Relaxed surfaces of Ge2Te3 (R-3)

Miller indices refer to the conventional cell with roughly a = 7.1 Å, c = 22.7 Å. A slab's termination, or an adsorbate's site, needn't be the most stable one. Unless it was free, the lattice is the bulk crystal's, which may come from another functional.

A (0001) slab (8 Ge and 12 Te atoms), relaxed in r2SCAN+rVV10:
20
Lattice="7.0841 0 0 -3.5421 6.135 0 0 0 26.3611" pbc="T T F"
Te 2.302 0.007 7.087
Te 5.927 1.99 7.087
Te 2.397 4.138 7.087
Ge 3.542 2.045 8.087
Ge 0 4.09 8.054
Ge 3.542 2.045 10.535
Ge 0 4.09 10.492
Te 1.129 1.98 11.489
Te -2.392 4.168 11.489
Te 1.263 6.123 11.489
Te -1.129 2.11 14.872
Te 2.279 4.102 14.872
Te -1.15 6.057 14.872
Ge 3.542 2.045 15.827
Ge 0 0 15.869
Ge 0 0 18.307
Ge 3.542 2.045 18.274
Te 1.157 2.1 19.274
Te -2.302 4.083 19.274
Te 1.145 6.087 19.274
